Relaxed structures from a DFT study of the aqueous equilibrium [Ga(C2H7NO)(H2O)4]³⁺ ⇌ [Ga(C2H7NO)(OH)(H2O)3]²⁺ + H⁺; ligand, in any protonation state: ethanolamine

They can include metastable forms and fragments. Learned potentials proposed many of the starting structures.

A dissolved species (2 C, 1 Ga, 17 H, 1 N and 6 O atoms, charge +3, singlet), relaxed in B3LYP-D4 in a continuum of water:
27
pbc="F F F"
Ga 0.323 -1.034 -0.251
N -1.976 1.956 0.284
C -0.671 2.674 0.352
C 0.393 1.867 1.07
O 0.977 0.838 0.237
H -2.453 1.975 1.194
H -2.608 2.393 -0.397
H -0.832 3.622 0.883
H -0.353 2.9 -0.675
H -0.008 1.361 1.958
H 1.207 2.534 1.382
O -1.494 -0.657 -0.145
O 2.304 -1.364 -0.549
O 0.656 -1.551 1.692
O 0.316 -0.469 -2.208
O 0.021 -3.013 -0.651
H 1.569 1.23 -0.426
H -1.931 -1.144 0.569
H -1.846 0.927 0.029
H 2.562 -2.028 -1.213
H 2.822 -1.555 0.252
H 0.342 -0.916 2.36
H 0.306 -2.421 1.953
H 1.031 -0.773 -2.794
H -0.519 -0.647 -2.674
H -0.833 -3.203 -1.078
H 0.697 -3.501 -1.154

A dissolved species (2 C, 1 Ga, 15 H, 1 N and 5 O atoms, charge +3, singlet), relaxed in B3LYP-D4 in a continuum of water:
24
pbc="F F F"
Ga -0.44 0.403 0.067
N 1.151 0.111 -1.146
C 1.646 -1.284 -0.985
C 1.594 -1.652 0.485
O 0.261 -1.288 0.935
H 0.906 0.289 -2.126
H 1.888 0.783 -0.906
H 0.987 -1.941 -1.568
H 2.672 -1.379 -1.365
H 2.332 -1.089 1.075
H 1.736 -2.731 0.629
O -1.055 2.086 -0.823
O 0.647 1.529 1.352
O -1.926 0.449 1.409
O -1.622 -0.72 -1.129
H 0.42 2.474 1.415
H -2.446 -0.31 -1.446
H -1.977 1.227 1.994
H -1.906 2.452 -0.519
H -1.077 2.1 -1.798
H 0.16 -1.38 1.899
H -1.858 -1.604 -0.795
H -2.828 0.277 1.083
H 0.733 1.199 2.265

A dissolved species (2 C, 1 Ga, 17 H, 1 N and 6 O atoms, charge +3, singlet), relaxed in B3LYP-D4 in a continuum of water:
27
pbc="F F F"
Ga -0.613 0.739 0.153
N 0.018 -0.432 -1.393
C 0.493 -1.838 -1.205
C 1.848 -1.947 -0.534
O 1.792 -1.476 0.827
H -0.783 -0.457 -2.035
H 0.742 0.094 -1.899
H -0.272 -2.385 -0.639
H 0.579 -2.302 -2.198
H 2.146 -3.006 -0.544
H 2.602 -1.364 -1.09
O -0.625 2.345 -1.077
O 1.243 1.153 0.821
O -2.547 0.43 -0.345
O -0.742 -0.796 1.452
O -1.287 2.014 1.579
H 2.525 -1.85 1.339
H 0.179 2.536 -1.594
H -0.894 3.185 -0.664
H 1.77 1.746 0.256
H 1.752 0.306 0.92
H -3.068 1.214 -0.594
H -3.087 -0.079 0.286
H 0.119 -1.275 1.545
H -1.045 -0.564 2.347
H -2.162 1.825 1.963
H -0.682 2.184 2.324

A dissolved species (2 C, 1 Ga, 17 H, 1 N and 6 O atoms, charge +3, singlet), relaxed in B3LYP-D4 in a continuum of water:
27
pbc="F F F"
Ga 0.504 0.798 0.235
N -0.327 -0.069 -1.411
C -0.475 -1.55 -1.553
C -1.558 -2.146 -0.676
O -1.231 -1.994 0.718
H -1.245 0.37 -1.563
H 0.252 0.262 -2.192
H -0.741 -1.768 -2.597
H 0.5 -2.013 -1.348
H -2.528 -1.66 -0.876
H -1.643 -3.215 -0.921
O -1.173 0.637 1.352
O 2.26 1.049 -0.731
O 1.314 1.805 1.794
O 1.189 -0.938 0.979
O -0.061 2.609 -0.472
H -1.722 -2.641 1.248
H -1.907 1.22 1.088
H -1.506 -0.296 1.31
H 2.563 1.962 -0.882
H 3.025 0.547 -0.399
H 0.909 1.645 2.665
H 2.278 1.734 1.91
H 1.647 -0.874 1.835
H 0.45 -1.594 1.082
H 0.232 3.372 0.059
H -1.007 2.748 -0.654

A dissolved species with 12 outer waters (2 C, 1 Ga, 41 H, 1 N and 18 O atoms, charge +3, singlet), relaxed in B3LYP-D4 in a continuum of water:
63
pbc="F F F"
Ga 0.307 0.013 -0.809
N -1.545 2.836 0.722
C -0.354 3.678 0.429
C 0.92 2.859 0.384
O 0.932 1.962 -0.741
H -1.491 2.391 1.655
H -2.408 3.389 0.686
H -0.269 4.438 1.218
H -0.527 4.181 -0.531
H 1.052 2.276 1.306
H 1.772 3.544 0.281
O -1.515 0.575 -0.785
O 2.225 -0.564 -0.96
O 0.481 -0.116 1.169
O 0.378 0.102 -2.82
O -0.254 -1.958 -0.929
H 1.698 2.204 -1.346
H -2.042 -0.016 -0.226
H -1.628 2.025 0.039
H 2.385 -1.502 -0.69
H 2.91 0.02 -0.515
H -0.309 0.156 1.731
H 0.891 -0.928 1.576
H 1.154 0.432 -3.342
H -0.467 0.311 -3.28
H -0.728 -2.191 -1.788
H 0.492 -2.595 -0.792
O 2.042 -3.128 -0.178
H 2.531 -3.947 -0.343
H 1.933 -3.031 0.801
O 4.051 1.101 -0.032
H 3.805 1.527 0.804
H 3.858 1.77 -0.726
O -2.261 0.246 -3.31
H -2.884 0.869 -3.71
H -2.183 0.472 -2.34
O -2.191 -2.694 0.943
H -1.505 -2.439 0.283
H -2.602 -3.499 0.592
O -0.873 -3.033 3.374
H -1.11 -2.279 3.956
H -1.406 -2.915 2.554
O -1.361 -0.783 5.012
H -2.155 -0.786 5.571
H -0.627 -0.604 5.621
O -3.746 -0.552 1.599
H -4.181 -0.177 0.818
H -3.279 -1.362 1.28
O -1.545 0.676 2.647
H -2.374 0.294 2.261
H -1.466 0.258 3.533
O 1.473 -2.325 2.32
H 0.647 -2.651 2.782
H 2.142 -2.198 3.009
O 3.038 2.594 -2.148
H 2.966 2.074 -2.986
H 3.148 3.522 -2.404
O -1.603 -2.426 -3.144
H -2.359 -3.017 -3.003
H -1.992 -1.538 -3.32
O 2.523 0.929 -4.238
H 2.322 1.312 -5.107
H 3.164 0.22 -4.412

A dissolved species with 12 outer waters (2 C, 1 Ga, 39 H, 1 N and 17 O atoms, charge +3, singlet), relaxed in B3LYP-D4 in a continuum of water:
60
pbc="F F F"
Ga 1.131 -0.107 -0.62
N 2.608 -0.57 -1.976
C 3.072 -1.962 -1.741
C 3.095 -2.218 -0.243
O 1.822 -1.788 0.261
H 2.272 -0.464 -2.937
H 3.384 0.09 -1.866
H 2.355 -2.638 -2.226
H 4.066 -2.128 -2.177
H 3.899 -1.646 0.248
H 3.232 -3.288 -0.035
O 0.566 1.516 -1.638
O 2.465 1 0.437
O -0.144 0.206 0.843
O -0.191 -1.238 -1.601
H 2.308 1.977 0.344
H -0.996 -0.733 -1.918
H -0.064 1.061 1.362
H -0.278 1.911 -1.28
H 0.357 1.323 -2.6
H 1.724 -1.88 1.277
H -0.531 -2.033 -1.103
H -1.104 -0.057 0.824
H 2.428 0.832 1.417
O -1.854 2.431 -0.948
H -2.101 3.21 -1.47
H -2.13 2.636 -0.023
O -2.565 3.06 1.658
H -3.216 2.475 2.078
H -2.916 3.957 1.778
O -3.6 -1.938 -0.973
H -2.888 -2.605 -0.833
H -4.437 -2.427 -0.996
O 1.421 -1.968 2.777
H 1.556 -1.032 3.048
H 0.447 -2.117 2.76
O -2.674 -0.519 1.159
H -3.161 -0.953 0.416
H -3.259 0.167 1.514
O -1.255 -2.566 2.35
H -1.738 -3.11 2.99
H -1.851 -1.813 2.129
O -0.219 0.865 -4.087
H -0.395 1.592 -4.705
H -1.1 0.555 -3.793
O -2.355 0.088 -2.391
H -2.346 0.883 -1.812
H -2.988 -0.547 -1.989
O -1.286 -3.295 -0.306
H -0.986 -4.196 -0.502
H -1.222 -3.184 0.675
O 1.818 3.623 0.373
H 1.453 3.913 -0.479
H 2.465 4.302 0.623
O 2.057 0.711 3.105
H 2.702 1.021 3.758
H 1.328 1.367 3.106
O 0.073 2.454 2.211
H -0.854 2.776 2.144
H 0.603 3.016 1.604

A dissolved species (2 C, 1 Ga, 16 H, 1 N and 6 O atoms, charge +2, singlet), relaxed in B3LYP-D4 in a continuum of water:
26
pbc="F F F"
Ga 1.117 0.071 -0.082
N -0.465 1.409 -0.119
C -1.634 1.329 0.805
C -2.648 0.268 0.425
O -2.083 -1.052 0.535
H 0.01 2.301 0.053
H -0.805 1.474 -1.086
H -2.158 2.296 0.793
H -1.257 1.163 1.823
H -3.506 0.358 1.107
H -3.003 0.427 -0.608
O 2.363 1.11 0.827
O -0.07 -1.143 -1.287
O 2.519 -1.465 -0.279
O 0.402 -0.941 1.561
O 1.747 0.882 -1.872
H -2.792 -1.714 0.566
H 2.228 1.067 1.784
H -0.915 -1.361 -0.819
H 0.302 -1.986 -1.596
H 2.631 -1.872 -1.156
H 3.401 -1.154 -0.013
H -0.542 -1.213 1.446
H 0.906 -1.743 1.776
H 1.563 0.371 -2.679
H 2.69 1.12 -1.904

A dissolved species (2 C, 1 Ga, 14 H, 1 N and 5 O atoms, charge +2, singlet), relaxed in B3LYP-D4 in a continuum of water:
23
pbc="F F F"
Ga 0.407 -0.24 0.649
N 0.795 1.427 -0.467
C -0.363 1.786 -1.324
C -0.959 0.511 -1.888
O -1.133 -0.376 -0.757
H 1.625 1.249 -1.041
H 1.038 2.207 0.152
H -1.099 2.304 -0.694
H -0.06 2.457 -2.139
H -0.285 0.035 -2.616
H -1.935 0.703 -2.352
O -0.998 0.778 1.765
O 1.788 -0.055 1.867
O -0.433 -1.99 1.352
O 1.477 -1.44 -0.66
H 1.783 -0.758 2.532
H -0.826 0.784 2.723
H 0.197 -2.716 1.505
H 0.985 -2.139 -1.126
H -0.95 -1.901 2.171
H -1.383 -1.272 -1.039
H -1.927 0.515 1.65
H 2.255 -1.868 -0.263

A dissolved species (2 C, 1 Ga, 14 H, 1 N and 5 O atoms, charge +2, singlet), relaxed in B3LYP-D4 in a continuum of water:
23
pbc="F F F"
Ga -0.419 0.44 1.399
N 1.619 -0.152 -1.744
C 0.481 -1.088 -1.982
C 0.18 -1.943 -0.763
O -0.663 -1.276 0.205
H 1.666 0.575 -2.468
H 2.517 -0.653 -1.76
H 0.75 -1.732 -2.83
H -0.398 -0.492 -2.261
H -0.345 -2.853 -1.081
H 1.099 -2.235 -0.237
O -1.216 -0.336 2.841
O -0.41 2.235 2.431
O -1.708 1.265 0.115
O 1.321 0.588 0.846
H 1.543 0.308 -0.792
H -1.597 -1.433 -0.012
H -1.369 -1.281 2.696
H -1.213 2.435 2.943
H -0.194 3.042 1.932
H -1.63 0.99 -0.817
H -1.786 2.236 0.123
H 1.772 1.362 1.215

A dissolved species (2 C, 1 Ga, 14 H, 1 N and 5 O atoms, charge +2, singlet), relaxed in B3LYP-D4 in a continuum of water:
23
pbc="F F F"
Ga -0.079 0.26 0.406
N 0.959 -1.037 -0.795
C -0.048 -1.525 -1.776
C -0.994 -0.365 -2.096
O -1.422 0.265 -0.902
H 1.384 -1.813 -0.281
H 1.723 -0.547 -1.273
H -0.602 -2.344 -1.296
H 0.441 -1.91 -2.682
H -1.864 -0.754 -2.653
H -0.475 0.36 -2.755
O 1.409 0.224 1.821
O -0.886 -1.3 1.49
O -1.131 1.507 1.64
O 0.878 1.927 -0.359
H 2.324 0.252 1.49
H 1.351 0.912 2.509
H -1.853 -1.378 1.423
H -0.668 -1.356 2.436
H -0.798 2.418 1.72
H -1.3 1.194 2.546
H 0.301 2.51 -0.883
H 1.35 2.5 0.27

A dissolved species with 12 outer waters (2 C, 1 Ga, 38 H, 1 N and 17 O atoms, charge +2, singlet), relaxed in B3LYP-D4 in a continuum of water:
59
pbc="F F F"
Ga 0.178 0.911 -0.76
N 0.408 2.672 -1.83
C -0.772 2.904 -2.695
C -1.184 1.571 -3.305
O -1.213 0.572 -2.273
H 1.26 2.609 -2.394
H 0.547 3.457 -1.188
H -1.578 3.299 -2.064
H -0.55 3.636 -3.485
H -0.451 1.241 -4.057
H -2.173 1.644 -3.778
O -1.285 1.849 0.309
O 1.569 1.216 0.508
O -0.5 -0.825 -0.064
O 1.481 -0.02 -2.031
H 1.265 1.074 1.426
H -0.959 2.497 0.991
H -0.101 -1.691 -0.363
H 1.117 -0.811 -2.529
H -0.632 -0.884 0.928
H -2.145 0.415 -1.924
H -1.973 1.284 0.747
H 2.282 -0.331 -1.544
O -3.117 0.195 1.413
H -3.756 0.558 2.045
H -2.493 -0.361 1.934
O -0.28 3.543 2.129
H -0.753 4.338 2.417
H 0.563 3.844 1.698
O 2.631 -2.929 0.926
H 2.997 -2.069 0.595
H 3.376 -3.548 0.948
O 3.377 -0.553 -0.136
H 2.795 0.179 0.24
H 4.285 -0.216 -0.149
O -0.919 -1 2.54
H -0.378 -0.258 2.9
H -0.416 -1.837 2.716
O -3.608 0.114 -1.325
H -3.947 -0.744 -1.624
H -3.515 0.033 -0.348
O 0.467 -3.219 -0.719
H -0.134 -3.836 -0.246
H 1.307 -3.224 -0.197
O 0.493 -3.318 2.737
H -0.073 -3.897 2.185
H 1.281 -3.147 2.175
O 0.579 1.175 3.227
H 0.221 2.074 3.047
H 1.135 1.258 4.015
O 2.028 3.839 0.76
H 1.98 2.847 0.645
H 2.837 4.008 1.265
O 0.573 -2.201 -3.238
H 0.46 -2.712 -2.4
H -0.325 -2.071 -3.581
O -1.124 -4.793 0.931
H -1.064 -5.76 0.89
H -2.074 -4.599 0.961
